Relaxed point defects in KGaSe2 (C2/c)

Each is one defect in a periodic cell, named by the atoms that it adds and removes. Nearby atoms may have rearranged, and its site needn't be the most stable one. Unless it was free, the lattice is the bulk crystal's, which may come from another functional.

One interstitial Ga atom (Ga17K16Se32, charge +2, atomic moments summing to 0.7 μB), loosely relaxed in r2SCAN+rVV10:
65
Lattice="0 -10.8786 0 -10.8791 0 0.0003 2.7145 0 -15.117" pbc="T T T"
Se 1.77 -8.665 -14.14
Se -6.093 -6.069 -14.138
Se -2.985 -3.865 -14.091
K -5.14 -1.662 -14.149
Se -0.824 -0.616 -14.117
Ga -7.47 -10.468 -13.604
K -3.29 -8.897 -13.491
K 2.091 -3.526 -13.5
K -0.713 -6.137 -13.313
Ga -7.534 -7.313 -12.707
Ga 0.401 -10.126 -12.602
Ga -4.627 -4.887 -12.594
Ga -1.963 -2.188 -12.642
Se -6.118 -9.07 -11.798
Se 2.081 -0.728 -11.646
Se -6.163 -3.42 -11.469
Se -3.425 -0.673 -11.486
Se -8.841 -5.975 -11.306
Se -3.411 -6.356 -11.155
Se -0.491 -3.415 -11.243
Se -0.851 -8.846 -11.093
Ga -7.484 -10.215 -10.102
Ga -4.73 -2.108 -10.087
Ga -2.029 -4.778 -9.952
Ga 0.733 -7.46 -9.934
K -3.706 -9.098 -9.164
K -6.106 -5.974 -9.152
K -8.761 -3.314 -9.151
K -0.958 -0.886 -9.113
Se -6.142 -0.71 -8.687
Se -8.602 -8.748 -8.609
Se -0.514 -5.981 -8.505
Se -3.396 -3.376 -8.531
Se -4.711 -7.4 -6.572
Se -2.056 -10.117 -6.53
Se -7.434 -4.581 -6.461
Se 0.832 -1.882 -6.503
K 0.601 -7.516 -5.9
K -4.914 -2.076 -5.862
K -7.579 -10.293 -5.779
K -2.086 -4.816 -5.792
Ga -3.468 -8.803 -5.054
Ga -6.111 -6.096 -5.114
Ga -0.682 -0.63 -5.108
Ga -8.833 -3.29 -4.957
Se -7.624 -7.457 -3.87
Se -2.17 -2.02 -3.861
Se -4.848 -10.287 -3.756
Se 0.588 -10.005 -3.754
Se -4.772 -4.636 -3.77
Se -1.973 -7.475 -3.721
Se -10.19 -4.749 -3.638
Se -7.449 -2.012 -3.436
Ga -6.178 -8.759 -2.461
Ga -3.441 -6.106 -2.438
Ga -0.758 -3.298 -2.405
Ga -8.998 -0.546 -2.358
K -2.153 -10.188 -1.792
K -10.221 -7.403 -1.698
K -7.325 -4.963 -1.738
K -4.575 -2.186 -1.664
Se -4.822 -7.426 -0.966
Se -2.103 -4.713 -0.967
Se -7.744 -9.904 -0.943
Se -10.549 -1.672 -0.844

Se in place of one K atom (Ga16K15Se33, charge +1), relaxed in r2SCAN+rVV10:
64
Lattice="0 -10.8786 0 -10.8791 0 0.0003 2.7145 0 -15.117" pbc="T T T"
Se 2.21 -9.028 -14.179
Se -3.576 -7.737 -14.117
Se -5.587 -6.379 -14.093
Se -3.149 -3.592 -14.122
Se -0.487 -0.758 -14.068
K 1.905 -3.145 -13.437
K -6.033 -0.607 -13.419
K -0.768 -6.1 -13.322
Ga -7.384 -7.711 -12.665
Ga -1.938 -2.068 -12.662
Ga 0.761 -10.176 -12.593
Ga -4.473 -4.711 -12.479
Se -8.682 -6.017 -11.614
Se -3.339 -0.55 -11.486
Se -5.826 -8.907 -11.384
Se -6.107 -3.381 -11.377
Se -0.694 -8.761 -11.322
Se -0.482 -3.397 -11.308
Se -8.772 -0.725 -11.197
Se -3.305 -6.186 -11.024
Ga 0.852 -7.415 -10.096
Ga -4.614 -1.986 -10.061
Ga -7.359 -10.119 -9.986
Ga -1.907 -4.653 -9.864
K -6.168 -6.179 -9.283
K -0.737 -0.687 -9.306
K -3.414 -8.948 -9.207
K -8.768 -3.419 -9.235
Se -8.563 -8.582 -8.567
Se -0.317 -5.926 -8.562
Se -5.954 -0.603 -8.572
Se -3.202 -3.166 -8.487
Se 0.571 -2.068 -6.622
Se -2.042 -10.102 -6.502
Se -4.577 -7.232 -6.499
Se -7.417 -4.698 -6.548
K -7.743 -10.407 -5.969
K 0.434 -7.682 -5.939
K -2.146 -4.852 -5.851
K -4.944 -2.225 -5.926
Ga -8.968 -3.449 -5.171
Ga -3.511 -8.828 -5.06
Ga -6.137 -6.096 -5.057
Ga -0.79 -0.767 -5.115
Se -4.943 -10.384 -3.957
Se -7.689 -7.481 -3.874
Se 0.555 -4.958 -3.877
Se 0.536 -10.155 -3.79
Se -7.507 -2.094 -3.841
Se -2.28 -2.126 -3.806
Se -4.969 -4.619 -3.519
Se -2.213 -7.697 -3.36
Ga -6.363 -9.01 -2.635
Ga -0.754 -3.46 -2.518
Ga -8.982 -0.765 -2.525
Ga -3.518 -6.01 -2.327
K -10.235 -7.514 -1.668
K -7.769 -4.554 -1.714
K -1.902 -10.527 -1.641
K -5.035 -1.746 -1.545
Se -7.671 -10.256 -1.089
Se -4.92 -7.784 -0.968
Se -10.242 -2.169 -1.022
Se -1.993 -4.834 -0.928

Se in place of one K atom (Ga16K15Se33, charge +3), loosely relaxed in r2SCAN+rVV10:
64
Lattice="0 -10.8786 0 -10.8791 0 0.0003 2.7145 0 -15.117" pbc="T T T"
Se 2.139 -8.906 -14.174
Se -3.749 -7.902 -14.125
Se -5.635 -6.404 -14.148
Se -3.097 -3.596 -14.133
Se -0.551 -0.753 -14.069
K 1.886 -3.193 -13.457
K -6.034 -0.594 -13.472
K -0.642 -6.178 -13.419
Ga 0.73 -10.179 -12.651
Ga -7.446 -7.697 -12.598
Ga -4.488 -4.703 -12.579
Ga -1.943 -2.075 -12.624
Se -8.718 -6.013 -11.496
Se -6.162 -3.391 -11.529
Se -5.858 -8.907 -11.358
Se -3.349 -0.598 -11.381
Se -0.737 -8.783 -11.35
Se -8.759 -0.727 -11.315
Se -3.283 -6.284 -11.237
Se -0.493 -3.393 -11.234
Ga 0.816 -7.482 -10.065
Ga -4.705 -2.067 -10.089
Ga -7.395 -10.17 -9.991
Ga -1.924 -4.76 -9.94
K -0.596 -0.564 -9.259
K -3.414 -8.935 -9.169
K -6.14 -6.152 -9.241
K -8.704 -3.347 -9.202
Se -8.652 -8.709 -8.557
Se -0.484 -6.081 -8.564
Se -3.54 -3.587 -8.592
Se -6.061 -0.732 -8.6
Se 0.592 -2.044 -6.606
Se -1.989 -10.054 -6.497
Se -4.623 -7.273 -6.502
Se -7.499 -4.755 -6.512
K -7.611 -10.299 -5.907
K 0.561 -7.579 -5.892
K -2.114 -4.817 -5.856
K -4.864 -2.148 -5.936
Ga -3.472 -8.798 -5.062
Ga -6.151 -6.12 -5.059
Ga -8.984 -3.431 -5.131
Ga -0.737 -0.695 -5.111
Se -4.828 -10.344 -3.862
Se -7.491 -2.05 -3.856
Se 0.583 -10.091 -3.759
Se 0.55 -4.918 -3.829
Se -2.246 -2.049 -3.824
Se -7.648 -7.445 -3.73
Se -4.958 -4.594 -3.599
Se -2.187 -7.641 -3.354
Ga -6.285 -8.996 -2.578
Ga -0.739 -3.377 -2.519
Ga -8.965 -0.729 -2.511
Ga -3.427 -5.889 -2.431
K -10.273 -7.42 -1.655
K -7.713 -4.512 -1.706
K -1.914 -10.478 -1.623
K -4.864 -1.874 -1.594
Se -7.468 -10.403 -1.064
Se -10.23 -2.115 -1.012
Se -2.075 -4.668 -0.938
Se -4.986 -7.699 -0.827

Se in place of one K atom (Ga16K15Se33, charge -1), loosely relaxed in r2SCAN+rVV10:
64
Lattice="0 -10.8786 0 -10.8791 0 0.0003 2.7145 0 -15.117" pbc="T T T"
Se -3.988 -6.991 -15.019
Se 1.931 -8.727 -14.151
Se -3.415 -3.345 -14.058
Se -0.476 -0.823 -14.061
Se -6.318 -5.825 -13.949
K -1.064 -6.211 -13.411
K 1.991 -3.364 -13.427
K -5.917 -0.64 -13.418
Ga 0.711 -10.154 -12.622
Ga -7.561 -7.462 -12.631
Ga -2.024 -2.008 -12.624
Ga -4.712 -4.673 -12.515
Se -5.983 -8.811 -11.467
Se -3.351 -0.482 -11.366
Se -0.795 -8.837 -11.292
Se 1.954 -5.984 -11.343
Se -0.58 -3.434 -11.338
Se -8.759 -0.725 -11.304
Se -6.162 -3.304 -11.163
Se -3.456 -6.164 -11.131
Ga -7.408 -10.096 -10.035
Ga 0.672 -7.488 -9.991
Ga -4.621 -1.936 -9.954
Ga -2.045 -4.689 -9.914
K -3.445 -8.884 -9.256
K -6.263 -6.25 -9.287
K -0.679 -0.697 -9.314
K -8.87 -3.432 -9.232
Se -8.721 -8.731 -8.528
Se -0.619 -6.061 -8.502
Se -5.949 -0.468 -8.54
Se -3.17 -3.146 -8.439
Se -1.877 -10.088 -6.578
Se -4.538 -7.304 -6.584
Se -7.473 -4.815 -6.569
Se 0.678 -2.084 -6.603
K -7.625 -10.387 -5.906
K 0.586 -7.605 -5.885
K -4.915 -2.244 -5.934
K -2.135 -4.885 -5.788
Ga -3.338 -8.814 -5.119
Ga -6.081 -6.174 -5.115
Ga -8.912 -3.498 -5.129
Ga -0.678 -0.736 -5.133
Se -4.719 -10.415 -4
Se -7.54 -7.631 -3.924
Se -7.41 -2.145 -3.852
Se 0.658 -10.173 -3.754
Se 0.628 -4.967 -3.78
Se -2.172 -2.092 -3.846
Se -1.915 -7.568 -3.627
Se -4.891 -4.733 -3.621
Ga -6.092 -9.021 -2.614
Ga -0.728 -3.453 -2.474
Ga -8.851 -0.804 -2.502
Ga -3.454 -6.201 -2.402
K -1.972 -10.326 -1.687
K -7.732 -4.535 -1.655
K -4.776 -2.021 -1.601
K -9.615 -7.819 -1.412
Se -7.367 -10.423 -1.119
Se -4.61 -7.891 -1.043
Se -2.201 -4.685 -0.988
Se -10.22 -2.114 -1.003

Se in place of one K atom (Ga16K15Se33, charge -3), loosely relaxed in r2SCAN+rVV10:
64
Lattice="0 -10.8786 0 -10.8791 0 0.0003 2.7145 0 -15.117" pbc="T T T"
Se 2.037 -8.687 -14.128
Se -6.408 -5.78 -14.085
Se -3.365 -3.289 -14.132
Se -0.42 -0.888 -14.092
Se -3.556 -8.766 -13.686
K 2.043 -3.353 -13.511
K -0.674 -6.199 -13.425
K -5.773 -0.375 -13.427
Ga 0.722 -10.141 -12.705
Ga -4.725 -4.697 -12.711
Ga -7.467 -7.388 -12.598
Ga -1.984 -2.004 -12.604
Se -3.329 -6.179 -11.47
Se -0.763 -8.787 -11.422
Se -6.15 -3.283 -11.383
Se -8.724 -0.702 -11.424
Se -6.018 -8.748 -11.238
Se -0.563 -3.371 -11.202
Se -3.316 -0.559 -11.208
Se -8.821 -6.005 -11.138
Ga -7.497 -10.115 -9.968
Ga 0.664 -7.562 -9.955
Ga -2.125 -4.744 -9.992
Ga -4.685 -2.038 -9.947
K -3.297 -8.713 -9.362
K -5.934 -5.931 -9.313
K -0.522 -0.544 -9.315
K -8.652 -3.197 -9.245
Se -0.859 -6.268 -8.544
Se -6.184 -0.717 -8.534
Se -9.021 -9.036 -8.428
Se -3.537 -3.528 -8.425
Se -2.254 -10.391 -6.663
Se -4.92 -7.659 -6.662
Se -7.729 -4.995 -6.65
Se 0.435 -2.319 -6.646
K 0.771 -7.343 -5.9
K -4.663 -1.876 -5.893
K -7.315 -10.069 -5.806
K -1.952 -4.711 -5.771
Ga -3.388 -8.824 -5.162
Ga -6.111 -6.118 -5.202
Ga -8.938 -3.507 -5.154
Ga -0.761 -0.767 -5.219
Se 0.657 -10.129 -4.063
Se -4.739 -4.601 -4.053
Se -1.887 -7.462 -3.963
Se -7.413 -2.111 -3.982
Se -7.525 -7.452 -3.762
Se -4.699 -10.245 -3.697
Se -2.158 -2.011 -3.727
Se -10.161 -4.873 -3.603
Ga -8.894 -0.724 -2.685
Ga -6.098 -8.809 -2.357
Ga -3.666 -6.337 -2.423
Ga -0.702 -3.367 -2.354
K -1.992 -10.122 -1.729
K -7.236 -4.894 -1.685
K -4.81 -1.976 -1.675
K -9.969 -7.667 -1.625
Se -7.597 -10.3 -1.2
Se -2.183 -4.697 -1.05
Se -10.236 -1.876 -1.029
Se -5.101 -7.666 -0.521

Se in place of one K atom (Ga16K15Se33, charge +2, atomic moments summing to 0.6 μB), relaxed in r2SCAN+rVV10:
64
Lattice="0 -10.8786 0 -10.8791 0 0.0003 2.7145 0 -15.117" pbc="T T T"
Se 2.215 -9.013 -14.175
Se -3.616 -7.768 -14.119
Se -5.591 -6.374 -14.107
Se -3.131 -3.6 -14.141
Se -0.494 -0.755 -14.064
K 1.904 -3.146 -13.459
K -6.048 -0.609 -13.467
K -0.719 -6.137 -13.392
Ga -7.385 -7.697 -12.666
Ga -1.948 -2.068 -12.673
Ga 0.76 -10.171 -12.604
Ga -4.469 -4.699 -12.511
Se -8.683 -6.009 -11.601
Se -3.349 -0.544 -11.487
Se -5.822 -8.903 -11.38
Se -6.101 -3.385 -11.391
Se -0.695 -8.761 -11.31
Se -0.483 -3.401 -11.322
Se -8.757 -0.719 -11.214
Se -3.269 -6.203 -11.082
Ga 0.857 -7.416 -10.075
Ga -4.617 -1.992 -10.053
Ga -7.357 -10.121 -9.964
Ga -1.898 -4.66 -9.864
K -0.725 -0.674 -9.269
K -3.432 -8.959 -9.165
K -6.159 -6.157 -9.241
K -8.767 -3.406 -9.21
Se -8.553 -8.58 -8.561
Se -0.318 -5.924 -8.559
Se -5.949 -0.611 -8.569
Se -3.23 -3.212 -8.497
Se 0.563 -2.074 -6.62
Se -2.048 -10.105 -6.496
Se -4.577 -7.234 -6.495
Se -7.419 -4.697 -6.547
K -7.737 -10.399 -5.953
K 0.432 -7.679 -5.925
K -4.938 -2.219 -5.916
K -2.15 -4.855 -5.837
Ga -8.973 -3.451 -5.17
Ga -3.514 -8.829 -5.053
Ga -6.139 -6.097 -5.059
Ga -0.793 -0.768 -5.114
Se -4.937 -10.381 -3.937
Se -7.688 -7.473 -3.861
Se 0.55 -4.957 -3.878
Se 0.534 -10.154 -3.79
Se -7.511 -2.089 -3.848
Se -2.282 -2.124 -3.805
Se -4.973 -4.615 -3.524
Se -2.233 -7.708 -3.331
Ga -6.363 -9.005 -2.634
Ga -0.755 -3.457 -2.52
Ga -8.981 -0.759 -2.526
Ga -3.51 -5.987 -2.333
K -10.249 -7.503 -1.686
K -7.776 -4.55 -1.727
K -1.893 -10.545 -1.636
K -5.03 -1.753 -1.561
Se -7.657 -10.262 -1.088
Se -10.24 -2.166 -1.029
Se -4.931 -7.773 -0.943
Se -1.995 -4.82 -0.925

Se in place of one K atom (Ga16K15Se33, charge -2, atomic moments summing to 0.6 μB), relaxed in r2SCAN+rVV10:
64
Lattice="0 -10.8786 0 -10.8791 0 0.0003 2.7145 0 -15.117" pbc="T T T"
Se 1.952 -8.68 -14.105
Se -6.35 -5.85 -14.066
Se -3.322 -3.398 -14.103
Se -0.324 -0.999 -14.038
Se -3.112 -8.979 -13.744
K 2.064 -3.415 -13.464
K -0.926 -6.422 -13.421
K -5.68 -0.334 -13.434
Ga 0.694 -10.161 -12.657
Ga -4.731 -4.72 -12.651
Ga -7.51 -7.4 -12.604
Ga -1.967 -2.055 -12.601
Se -6.147 -3.262 -11.37
Se -8.706 -0.692 -11.383
Se -0.74 -8.84 -11.265
Se -6.004 -8.736 -11.3
Se -3.4 -6.19 -11.318
Se -8.866 -5.987 -11.203
Se -0.568 -3.431 -11.203
Se -3.277 -0.569 -11.241
Ga -7.449 -10.097 -9.991
Ga -4.664 -2.02 -9.958
Ga 0.706 -7.524 -9.917
Ga -2.1 -4.751 -9.94
K -3.373 -8.788 -9.338
K -6.047 -5.994 -9.3
K -8.69 -3.227 -9.252
K -0.525 -0.582 -9.282
Se -0.791 -6.216 -8.5
Se -6.103 -0.647 -8.545
Se -8.826 -8.879 -8.421
Se -3.493 -3.475 -8.42
Se -2.199 -10.313 -6.635
Se -4.83 -7.554 -6.634
Se -7.686 -4.934 -6.646
Se 0.426 -2.288 -6.629
K 0.674 -7.428 -5.915
K -4.692 -1.904 -5.916
K -7.387 -10.136 -5.831
K -1.998 -4.732 -5.819
Ga -3.42 -8.835 -5.151
Ga -6.157 -6.137 -5.198
Ga -8.951 -3.493 -5.167
Ga -0.788 -0.77 -5.187
Se 0.599 -10.139 -3.985
Se -4.803 -4.599 -3.966
Se -7.437 -2.102 -3.963
Se -7.626 -7.464 -3.855
Se -4.738 -10.269 -3.755
Se -1.947 -7.491 -3.829
Se -10.216 -4.894 -3.685
Se -2.205 -2.023 -3.722
Ga -3.489 -6.098 -2.586
Ga -8.892 -0.7 -2.645
Ga -6.153 -8.788 -2.49
Ga -0.698 -3.369 -2.41
K -7.411 -4.805 -1.69
K -2.052 -10.183 -1.641
K -10.042 -7.631 -1.594
K -4.903 -1.86 -1.571
Se -7.565 -10.22 -1.189
Se -4.92 -7.312 -1.09
Se -2.165 -4.733 -1.062
Se -10.196 -1.966 -1.034

Se in place of one K atom (Ga16K15Se33, charge -4, atomic moments summing to 0.7 μB), loosely relaxed in r2SCAN+rVV10:
64
Lattice="0 -10.8786 0 -10.8791 0 0.0003 2.7145 0 -15.117" pbc="T T T"
Se 2.029 -8.687 -14.152
Se -3.38 -3.282 -14.157
Se -6.402 -5.746 -14.121
Se -0.393 -0.891 -14.123
Se -3.564 -8.766 -13.683
K 2.047 -3.352 -13.49
K -0.67 -6.211 -13.393
K -5.758 -0.384 -13.396
Ga 0.732 -10.142 -12.757
Ga -4.73 -4.678 -12.758
Ga -7.464 -7.376 -12.643
Ga -1.974 -2.007 -12.642
Se -3.34 -6.147 -11.457
Se -0.739 -8.802 -11.406
Se -6.147 -3.285 -11.374
Se -8.724 -0.69 -11.418
Se -6.031 -8.747 -11.213
Se -0.565 -3.375 -11.172
Se -3.307 -0.577 -11.174
Se -8.819 -6.01 -11.112
Ga -2.114 -4.75 -9.966
Ga -7.489 -10.126 -9.949
Ga 0.658 -7.554 -9.937
Ga -4.697 -2.038 -9.932
K -3.299 -8.713 -9.395
K -5.938 -5.937 -9.337
K -8.655 -3.201 -9.267
K -0.512 -0.542 -9.334
Se -0.89 -6.302 -8.496
Se -6.209 -0.747 -8.488
Se -9.018 -9.034 -8.417
Se -3.546 -3.536 -8.414
Se -2.256 -10.387 -6.676
Se -4.921 -7.663 -6.671
Se -7.733 -5.001 -6.664
Se 0.435 -2.32 -6.66
K 0.776 -7.344 -5.895
K -4.656 -1.873 -5.89
K -7.312 -10.063 -5.806
K -1.954 -4.708 -5.773
Ga -3.384 -8.823 -5.168
Ga -6.112 -6.116 -5.215
Ga -8.937 -3.508 -5.169
Ga -0.759 -0.761 -5.235
Se 0.661 -10.128 -4.068
Se -4.742 -4.596 -4.065
Se -1.885 -7.459 -3.967
Se -7.414 -2.11 -3.987
Se -7.521 -7.451 -3.763
Se -4.698 -10.239 -3.694
Se -2.149 -2.011 -3.738
Se -10.163 -4.866 -3.607
Ga -8.89 -0.722 -2.685
Ga -3.673 -6.337 -2.418
Ga -6.1 -8.809 -2.345
Ga -0.706 -3.368 -2.346
K -1.98 -10.131 -1.726
K -7.235 -4.893 -1.683
K -4.788 -1.985 -1.663
K -9.963 -7.659 -1.607
Se -7.602 -10.3 -1.191
Se -2.198 -4.688 -1.046
Se -10.248 -1.861 -1.039
Se -5.122 -7.677 -0.494

Se in place of one Ga atom (Ga15K16Se33, charge +1), relaxed in r2SCAN+rVV10:
64
Lattice="0 -10.8786 0 -10.8791 0 0.0003 2.7145 0 -15.117" pbc="T T T"
Se 2.035 -8.843 -14.134
Se -6.088 -6.154 -14.101
Se -3.407 -3.401 -14.136
Se -0.72 -0.636 -14.1
K -3.402 -8.846 -13.478
K 2.036 -3.405 -13.441
K -0.641 -6.08 -13.317
K -6.162 -0.715 -13.319
Ga -7.49 -7.507 -12.654
Ga -4.742 -4.749 -12.655
Ga -2.067 -2.048 -12.659
Ga 0.683 -10.173 -12.648
Se -6.014 -8.859 -11.342
Se -0.792 -8.821 -11.335
Se -3.386 -6.226 -11.347
Se -8.832 -6.021 -11.335
Se -6.227 -3.409 -11.334
Se -0.582 -3.387 -11.338
Se 2.023 -0.782 -11.33
Se -3.421 -0.578 -11.34
Ga -7.499 -10.187 -10.017
Ga 0.694 -7.493 -10.014
Ga -2.054 -4.745 -10.024
Ga -4.756 -2.057 -10.014
K -6.115 -6.124 -9.31
K -0.694 -0.677 -9.301
K -3.403 -8.839 -9.237
K -8.846 -3.406 -9.226
Se -0.674 -6.103 -8.574
Se -6.131 -0.683 -8.568
Se -8.83 -8.832 -8.538
Se -3.403 -3.408 -8.546
Se -2.105 -10.257 -6.558
Se -4.831 -7.543 -6.573
Se -7.538 -4.831 -6.56
Se 0.682 -2.032 -6.582
K 0.641 -7.485 -5.974
K -4.777 -2.072 -5.973
K -7.535 -10.259 -5.885
K -1.977 -4.699 -5.89
Ga -3.376 -8.789 -5.144
Ga -6.069 -6.087 -5.139
Ga -8.851 -3.392 -5.117
Ga -0.674 -0.693 -5.113
Se -4.691 -10.323 -3.776
Se 0.665 -10.087 -3.79
Se -1.914 -7.481 -3.806
Se -7.603 -7.41 -3.776
Se -10.192 -4.869 -3.792
Se -4.756 -4.631 -3.8
Se -7.369 -2.054 -3.789
Se -2.157 -2.031 -3.791
Ga -3.337 -6.061 -2.515
Ga -0.669 -3.384 -2.462
Ga -8.923 -0.763 -2.517
Se -6.101 -8.819 -2.381
K -1.941 -10.271 -1.658
K -7.558 -4.658 -1.658
K -10.272 -7.42 -1.594
K -4.707 -2.107 -1.592
Se -7.623 -10.342 -0.961
Se -2.023 -4.739 -1.014
Se -10.217 -2.056 -0.981
Se -4.606 -7.331 -0.928

K in place of one Se atom (Ga16K17Se31, charge +1), relaxed in r2SCAN+rVV10:
64
Lattice="0 -10.8786 0 -10.8791 0 0.0003 2.7145 0 -15.117" pbc="T T T"
K 1.339 -2.503 -14.2
Se -1.039 -0.403 -14.193
Se 2.051 -9.029 -14.069
Se -3.745 -3.403 -14.117
Se -6.713 -5.857 -13.692
K -3.437 -8.863 -13.489
K -0.975 -6.068 -13.545
K -6.153 -0.78 -13.385
Ga -2.297 -1.979 -12.837
Ga 0.559 -10.223 -12.63
Ga -4.906 -4.772 -12.476
Ga -7.888 -7.596 -12.314
Se -0.699 -3.307 -11.711
K 2.048 -4.493 -11.517
Se -6.017 -8.843 -11.417
Se -0.755 -8.751 -11.314
Se -3.398 -6.217 -11.256
Se 2.025 -0.866 -11.32
Se -3.427 -0.527 -11.348
Se -6.102 -3.362 -10.952
Ga 1.149 -7.536 -10.443
Ga -7.368 -10.237 -10.053
Ga -1.856 -4.72 -10.146
Ga -4.523 -1.993 -9.828
K -0.664 -0.733 -9.307
K -3.385 -8.898 -9.189
K -6.156 -6.315 -9.19
Se 0.051 -5.76 -9.042
Se -8.736 -8.865 -8.643
K -8.249 -2.66 -8.598
Se -2.973 -3.282 -8.538
Se -5.857 -0.482 -8.472
Se -2.075 -10.369 -6.506
Se -4.755 -7.54 -6.549
Se -7.579 -4.986 -6.549
Se 0.368 -2.328 -6.48
K 0.634 -7.569 -6.057
K -4.551 -2.054 -5.87
K -7.41 -10.11 -5.831
K -2.009 -4.847 -5.825
Ga -3.414 -8.926 -5.107
Ga -6.118 -6.209 -5.058
Ga -8.93 -3.553 -5.113
Ga -0.73 -0.814 -4.967
Se -7.386 -2.106 -4.009
Se -4.763 -10.385 -3.775
Se -1.934 -7.56 -3.825
Se -10.197 -5.066 -3.778
Se -4.773 -4.701 -3.774
Se 0.657 -10.182 -3.749
Se -7.608 -7.558 -3.744
Se -2.151 -2.089 -3.493
Ga -6.132 -8.929 -2.461
Ga -3.409 -6.204 -2.501
Ga -8.818 -0.822 -2.55
Ga -0.591 -3.565 -2.438
K -2.179 -10.053 -1.707
K -7.525 -4.879 -1.715
K -5.015 -2.039 -1.668
K -10.176 -7.563 -1.508
Se -9.866 -2.387 -1.051
Se -7.471 -10.351 -1.039
Se -4.779 -7.548 -1.025
Se -1.934 -5.002 -0.988

K in place of one Se atom (Ga16K17Se31, charge +3), relaxed in r2SCAN+rVV10:
64
Lattice="0 -10.8786 0 -10.8791 0 0.0003 2.7145 0 -15.117" pbc="T T T"
Se -3.383 -3.333 -14.102
Se -0.394 -0.896 -14.092
Se 2.467 -9.278 -13.961
Se -6.089 -6.199 -14.045
K 2.321 -3.888 -13.757
K -5.717 -0.939 -13.672
K -3.658 -8.586 -13.559
K -0.934 -5.756 -13.538
Ga 0.263 -9.668 -13.324
Ga -4.808 -4.655 -12.663
Ga -2.05 -1.968 -12.607
Ga -7.449 -7.525 -12.544
Se -0.919 -8.725 -11.6
Se -6.337 -3.262 -11.38
K 2.011 -0.929 -11.394
Se -3.421 -6.071 -11.343
Se 2.035 -6.063 -11.331
Se -0.487 -3.29 -11.308
Se -3.407 -0.466 -11.32
Se -5.921 -8.8 -11.137
Ga 0.615 -7.522 -10.143
Ga -4.773 -1.973 -10.054
Ga -2.029 -4.664 -10.014
Ga -7.117 -9.72 -9.41
K -5.912 -5.787 -9.164
K -3.175 -8.593 -9.138
K -1.089 -0.974 -9.001
K -9.13 -3.877 -8.93
Se -9.296 -9.276 -8.732
Se -0.744 -6.206 -8.635
Se -3.453 -3.354 -8.566
Se -6.432 -0.904 -8.577
Se -2.037 -10.16 -6.576
Se -4.995 -7.662 -6.613
Se 0.851 -1.915 -6.571
Se -7.451 -4.761 -6.464
K 0.806 -7.413 -5.893
K -2.051 -4.778 -5.821
K -4.899 -2.142 -5.838
K -7.512 -10.229 -5.681
Ga -3.479 -8.874 -5.137
Ga -0.639 -0.652 -5.142
Ga -6.14 -6.209 -5.045
Ga -8.829 -3.347 -5.037
Se -1.951 -7.494 -3.92
Se -2.147 -2.051 -3.929
Se -4.755 -10.368 -3.781
Se 0.665 -10.045 -3.799
Se -10.194 -4.834 -3.763
Se -4.776 -4.755 -3.745
Se -7.552 -7.471 -3.61
Se -7.388 -2.063 -3.626
Ga -3.374 -6.224 -2.496
Ga -0.699 -3.334 -2.524
Ga -6.029 -8.88 -2.415
Ga -8.904 -0.643 -2.446
K -2.001 -10.249 -1.869
K -10.302 -7.453 -1.661
K -7.5 -4.757 -1.702
K -4.64 -2.121 -1.705
Se -2.081 -4.743 -1.098
Se -7.533 -10.128 -1
Se -10.394 -1.88 -0.988
Se -4.47 -7.726 -0.921

K in place of one Se atom (Ga16K17Se31, charge -1), relaxed in r2SCAN+rVV10:
64
Lattice="0 -10.8786 0 -10.8791 0 0.0003 2.7145 0 -15.117" pbc="T T T"
Se 1.647 -8.079 -14.357
K -8.246 -4.713 -14.142
Se -3.267 -3.521 -14.068
Se -0.908 -0.373 -14.066
Se -5.7 -6.427 -13.955
K -5.494 -1.043 -13.635
K -3.398 -8.807 -13.295
K -0.801 -6.022 -13.246
K 1.85 -1.726 -12.969
Ga -7.545 -7.647 -12.705
Ga -1.977 -1.981 -12.673
Ga -4.678 -4.748 -12.505
Ga 0.791 -9.77 -12.397
Se -6.356 -9.348 -11.597
Se -6.262 -3.297 -11.396
Se -0.453 -3.293 -11.35
Se -8.733 -6.051 -11.266
Se -3.368 -0.604 -11.298
Se -1.001 -8.56 -11.083
Se -3.418 -6.108 -11.008
Ga -8.112 -10.794 -10.296
Ga 0.683 -7.419 -9.866
Ga -1.932 -4.59 -9.871
Ga -4.774 -1.995 -9.921
K -0.594 -0.501 -9.296
K -3.808 -9.124 -9.186
K -6.401 -6.663 -9.218
K -8.688 -3.301 -9.18
Se -8.871 -8.915 -8.552
Se -0.343 -5.706 -8.45
Se -3.232 -3.163 -8.463
Se -6.089 -0.648 -8.494
Se -4.53 -7.232 -6.575
Se -1.888 -9.961 -6.547
Se -7.543 -4.743 -6.5
Se 0.674 -2.049 -6.507
K -7.628 -10.352 -5.892
K 0.624 -7.504 -5.94
K -4.94 -2.15 -5.916
K -2.068 -4.746 -5.799
Ga -3.34 -8.704 -5.073
Ga -6.072 -6.076 -5.133
Ga -0.693 -0.631 -5.127
Ga -8.919 -3.422 -4.99
Se -4.752 -10.242 -3.893
Se -7.553 -7.497 -3.908
Se -2.221 -1.919 -3.831
Se 0.644 -10.091 -3.731
Se -4.813 -4.609 -3.742
Se -1.908 -7.412 -3.624
Se 0.618 -4.834 -3.569
Se -7.441 -2.106 -3.622
Ga -6.081 -8.796 -2.529
Ga -3.465 -6.072 -2.399
Ga -0.817 -3.263 -2.444
Ga -8.904 -0.674 -2.401
K -2.108 -10.099 -1.61
K -9.868 -7.705 -1.604
K -7.316 -4.931 -1.64
K -4.809 -1.887 -1.585
Se -7.472 -10.136 -1.048
Se -4.819 -7.46 -0.97
Se -2.447 -4.356 -1.015
Se -10.368 -1.913 -0.887
